Relaxed structures: P-3m1 CaZn2P2(0001) on F-43m CdS(111)A

4 cells of CaZn2P2(0001) on 4 of CdS(111)A, with [1-210] along [10-1]; the film is strained by +3.5% and +3.5% in the plane and −1.9% along its normal. The learned potential PET-MAD placed the film on the substrate, for up to three pairs of terminations. DFT then relaxed up to 6 Å on each side of the interface, with the rest of the substrate held and the rest of the film rigid, and the same atoms of each slab alone.

The interface (16 Ca, 28 Cd, 32 P, 28 S and 32 Zn atoms), relaxed in r2SCAN+rVV10:
136
Lattice="8.2902 0 0 -4.1451 7.1795 0 0 0 61.44" pbc="T T F"
Cd 2.062 1.178 6.555
S 2.07 5.979 7.369
S 0.082 2.337 7.541
S 4.051 2.335 7.518
S -2.075 6.069 7.551
Cd 6.209 3.572 8.17
Cd 2.07 3.779 8.477
Cd 0.166 7.073 8.481
Cd 3.973 7.073 8.488
S 6.217 3.589 10.781
S 2.072 3.595 10.985
S 0.005 7.176 10.988
S 4.142 7.177 10.993
Cd 2.072 1.197 11.768
Cd 6.218 1.197 11.768
Cd 0 4.786 11.768
Cd 4.145 4.786 11.768
S 2.072 1.197 14.306
S 6.218 1.197 14.306
S 0 4.786 14.306
S 4.145 4.786 14.306
Cd 0 2.393 15.152
Cd 4.145 2.393 15.152
Cd -2.073 5.983 15.152
Cd 2.072 5.983 15.152
S 0 2.393 17.691
S 4.145 2.393 17.691
S -2.073 5.983 17.691
S 2.072 5.983 17.691
Cd 0 0 18.537
Cd 4.145 0 18.537
Cd -2.073 3.59 18.537
Cd 2.072 3.59 18.537
S 0 0 21.075
S 4.145 0 21.075
S -2.073 3.59 21.075
S 2.072 3.59 21.075
Cd 2.072 1.197 21.921
Cd 6.218 1.197 21.921
Cd 0 4.786 21.921
Cd 4.145 4.786 21.921
S 2.067 1.188 24.445
S 6.233 1.185 24.445
S 4.148 4.791 24.445
S 0 4.784 24.485
Cd 4.152 2.386 25.198
Cd 0.006 2.376 25.315
Cd -2.084 5.987 25.317
Cd 2.089 5.983 25.315
S 4.168 2.37 27.747
S 0.023 2.163 27.847
S 2.274 6.062 27.848
S -2.237 6.067 27.853
Cd -1.954 3.623 28.305
Cd 2.002 3.619 28.304
Cd 0.021 7.045 28.305
Zn 0.013 2.254 30.377
Zn -2.171 6.031 30.374
Zn 2.193 6.029 30.377
Zn 4.161 2.376 30.532
P -2.049 3.574 30.989
P 2.085 3.574 30.987
P 0.019 7.155 30.99
P -4.13 7.163 31.115
Ca 2.065 1.169 32.797
Ca 6.252 1.169 32.8
Ca 0.013 4.771 32.755
Ca 4.159 4.795 32.797
P 0.012 2.385 34.542
P 4.157 2.379 34.531
P -2.055 5.965 34.542
P 2.078 5.964 34.542
Zn -2.058 3.573 35.212
Zn 2.087 3.573 35.212
Zn -4.13 7.163 35.212
Zn 0.015 7.163 35.212
Zn 0.014 2.377 37.025
Zn 4.159 2.377 37.025
Zn -2.058 5.967 37.025
Zn 2.087 5.967 37.025
P -2.058 3.573 37.695
P 2.087 3.573 37.695
P -4.131 7.163 37.695
P 0.014 7.163 37.695
Ca 2.087 1.181 39.45
Ca 6.232 1.181 39.45
Ca 0.014 4.77 39.45
Ca 4.159 4.77 39.45
P 0.015 2.378 41.204
P 4.16 2.378 41.204
P -2.058 5.967 41.204
P 2.087 5.967 41.204
Zn -2.058 3.573 41.875
Zn 2.087 3.573 41.875
Zn -4.13 7.163 41.875
Zn 0.015 7.163 41.875
Zn 0.014 2.377 43.687
Zn 4.159 2.377 43.687
Zn -2.058 5.967 43.687
Zn 2.087 5.967 43.687
P -2.058 3.573 44.358
P 2.087 3.573 44.358
P -4.131 7.163 44.358
P 0.014 7.163 44.358
Ca 2.087 1.181 46.112
Ca 6.232 1.181 46.112
Ca 0.014 4.77 46.112
Ca 4.159 4.77 46.112
P 0.015 2.378 47.867
P 4.16 2.378 47.867
P -2.058 5.967 47.867
P 2.087 5.967 47.867
Zn -2.058 3.573 48.538
Zn 2.087 3.573 48.538
Zn -4.13 7.163 48.538
Zn 0.015 7.163 48.538
Zn 0.014 2.377 50.35
Zn 4.159 2.377 50.35
Zn -2.058 5.967 50.35
Zn 2.087 5.967 50.35
P -2.058 3.574 51.018
P 2.087 3.574 51.018
P -4.13 7.164 51.018
P 0.015 7.164 51.018
Ca 2.086 1.184 52.75
Ca 6.231 1.184 52.75
Ca 0.013 4.774 52.75
Ca 4.158 4.774 52.75
P 0.013 2.374 54.626
P 4.158 2.374 54.626
P -2.06 5.963 54.626
P 2.086 5.963 54.626
Zn -2.059 3.573 54.94
Zn 2.086 3.573 54.94
Zn -4.132 7.163 54.94
Zn 0.013 7.163 54.94

The strained slab of P-3m1 CaZn2P2(0001) alone (16 Ca, 32 P and 32 Zn atoms), relaxed in r2SCAN+rVV10:
80
Lattice="8.2902 0 0 -4.1451 7.1795 0 0 0 38.4" pbc="T T F"
Zn 0.021 2.376 7.04
Zn 4.164 2.377 7.04
Zn -2.053 5.967 7.04
Zn 2.094 5.964 7.038
P -2.055 3.571 7.359
P 2.09 3.572 7.36
P -4.127 7.162 7.36
P 0.021 7.163 7.359
Ca 2.093 1.178 9.234
Ca 6.238 1.179 9.233
Ca 0.02 4.768 9.232
Ca 4.166 4.77 9.235
P 0.021 2.374 10.97
P 4.167 2.374 10.969
P -2.052 5.963 10.969
P 2.093 5.964 10.969
Zn -2.051 3.571 11.635
Zn 2.094 3.571 11.635
Zn -4.123 7.161 11.635
Zn 0.022 7.161 11.635
Zn 0.021 2.375 13.447
Zn 4.166 2.375 13.447
Zn -2.051 5.965 13.447
Zn 2.094 5.965 13.447
P -2.051 3.571 14.118
P 2.094 3.571 14.118
P -4.124 7.161 14.118
P 0.021 7.161 14.118
Ca 2.094 1.178 15.872
Ca 6.239 1.178 15.872
Ca 0.021 4.768 15.872
Ca 4.166 4.768 15.872
P 0.021 2.375 17.627
P 4.167 2.375 17.627
P -2.051 5.965 17.627
P 2.094 5.965 17.627
Zn -2.051 3.571 18.297
Zn 2.094 3.571 18.297
Zn -4.123 7.161 18.297
Zn 0.022 7.161 18.297
Zn 0.021 2.375 20.11
Zn 4.166 2.375 20.11
Zn -2.051 5.965 20.11
Zn 2.094 5.965 20.11
P -2.051 3.571 20.781
P 2.094 3.571 20.781
P -4.124 7.161 20.781
P 0.021 7.161 20.781
Ca 2.094 1.178 22.535
Ca 6.239 1.178 22.535
Ca 0.021 4.768 22.535
Ca 4.166 4.768 22.535
P 0.021 2.375 24.29
P 4.167 2.375 24.29
P -2.051 5.965 24.29
P 2.094 5.965 24.29
Zn -2.051 3.571 24.96
Zn 2.094 3.571 24.96
Zn -4.123 7.161 24.96
Zn 0.022 7.161 24.96
Zn 0.021 2.375 26.773
Zn 4.166 2.375 26.773
Zn -2.051 5.965 26.773
Zn 2.094 5.965 26.773
P -2.051 3.572 27.44
P 2.094 3.572 27.44
P -4.123 7.162 27.44
P 0.022 7.162 27.44
Ca 2.092 1.182 29.173
Ca 6.238 1.182 29.173
Ca 0.02 4.772 29.173
Ca 4.165 4.772 29.173
P 0.02 2.371 31.049
P 4.165 2.371 31.049
P -2.053 5.961 31.049
P 2.092 5.961 31.049
Zn -2.052 3.571 31.362
Zn 2.093 3.571 31.362
Zn -4.125 7.16 31.362
Zn 0.02 7.16 31.362

The interface (16 Ca, 28 Cd, 32 P, 28 S and 32 Zn atoms), relaxed in r2SCAN+rVV10:
136
Lattice="8.2902 0 0 -4.1451 7.1795 0 0 0 61.44" pbc="T T F"
S 4.142 2.344 6.618
S -2.031 6.013 6.621
S 2.023 6.007 6.619
Cd 4.143 0.003 7.572
Cd 2.458 3.814 7.614
Cd 5.827 3.816 7.608
Cd 4.139 6.735 7.61
S -0.002 0.014 10.101
S 4.142 0 10.137
S -2.066 3.585 10.101
S 2.059 3.585 10.104
Cd 2.086 1.189 10.943
Cd 6.199 1.188 10.942
Cd -0.005 4.804 10.943
Cd 4.142 4.788 10.961
S 2.072 1.197 13.484
S 6.218 1.197 13.484
S 0 4.786 13.484
S 4.145 4.786 13.484
Cd 0 2.393 14.33
Cd 4.145 2.393 14.33
Cd -2.073 5.983 14.33
Cd 2.072 5.983 14.33
S 0 2.393 16.869
S 4.145 2.393 16.869
S -2.073 5.983 16.869
S 2.072 5.983 16.869
Cd 0 0 17.715
Cd 4.145 0 17.715
Cd -2.073 3.59 17.715
Cd 2.072 3.59 17.715
S 0 0 20.253
S 4.145 0 20.253
S -2.073 3.59 20.253
S 2.072 3.59 20.253
Cd 2.072 1.197 21.099
Cd 6.218 1.197 21.099
Cd 0 4.786 21.099
Cd 4.145 4.786 21.099
S 2.072 1.197 23.638
S 6.218 1.197 23.638
S 0 4.786 23.638
S 4.145 4.786 23.638
Cd -0.017 2.382 24.398
Cd 4.164 2.382 24.388
Cd -2.07 5.984 24.529
Cd 2.073 6.007 24.468
S -0.1 2.396 26.921
S 4.258 2.36 26.908
S 2.071 6.138 27.046
S -2.089 6.047 27.122
Cd 2.09 3.673 27.162
Cd -2.079 3.634 27.955
Cd 0.01 0.096 28.052
Cd 4.118 0.055 28.054
S 2.141 2.621 29.458
Zn 4.204 2.307 30.59
P 6.216 3.573 30.633
Zn -2.074 5.957 30.568
Zn 0.005 2.343 30.744
Zn 2.081 5.909 30.678
P 4.113 7.117 30.726
P 0.02 7.094 30.751
P 2.032 3.655 31.397
Ca 2.077 1.177 32.844
Ca 6.205 1.182 32.792
Ca 4.187 4.74 32.824
Ca -0.083 4.758 32.831
P -0.019 2.361 34.499
P 4.157 2.359 34.495
P -2.086 5.966 34.484
P 2.073 5.963 34.452
Zn 2.051 3.572 35.154
Zn 6.196 3.572 35.154
Zn -0.021 7.162 35.154
Zn 4.124 7.162 35.154
Zn -0.022 2.376 36.966
Zn 4.123 2.376 36.966
Zn -2.094 5.965 36.966
Zn 2.051 5.965 36.966
P 2.051 3.572 37.637
P 6.196 3.572 37.637
P -0.022 7.162 37.637
P 4.123 7.162 37.637
Ca 2.051 1.179 39.391
Ca 6.196 1.179 39.391
Ca -0.022 4.769 39.391
Ca 4.123 4.769 39.391
P -0.022 2.376 41.146
P 4.123 2.376 41.146
P -2.094 5.966 41.146
P 2.051 5.966 41.146
Zn 2.051 3.572 41.817
Zn 6.196 3.572 41.817
Zn -0.021 7.162 41.817
Zn 4.124 7.162 41.817
Zn -0.022 2.376 43.629
Zn 4.123 2.376 43.629
Zn -2.094 5.965 43.629
Zn 2.051 5.965 43.629
P 2.051 3.572 44.3
P 6.196 3.572 44.3
P -0.022 7.162 44.3
P 4.123 7.162 44.3
Ca 2.051 1.179 46.054
Ca 6.196 1.179 46.054
Ca -0.022 4.769 46.054
Ca 4.123 4.769 46.054
P -0.022 2.376 47.809
P 4.123 2.376 47.809
P -2.094 5.966 47.809
P 2.051 5.966 47.809
Zn 2.051 3.572 48.479
Zn 6.196 3.572 48.479
Zn -0.021 7.162 48.479
Zn 4.124 7.162 48.479
Zn -0.022 2.376 50.292
Zn 4.123 2.376 50.292
Zn -2.094 5.965 50.292
Zn 2.051 5.965 50.292
P 2.051 3.573 50.959
P 6.196 3.573 50.959
P -0.021 7.162 50.959
P 4.124 7.162 50.959
Ca 2.049 1.183 52.692
Ca 6.194 1.183 52.692
Ca -0.023 4.773 52.692
Ca 4.122 4.773 52.692
P -0.023 2.372 54.568
P 4.122 2.372 54.568
P -2.096 5.962 54.568
P 2.049 5.962 54.568
Zn 2.05 3.572 54.881
Zn 6.195 3.572 54.881
Zn -0.023 7.161 54.881
Zn 4.122 7.161 54.881
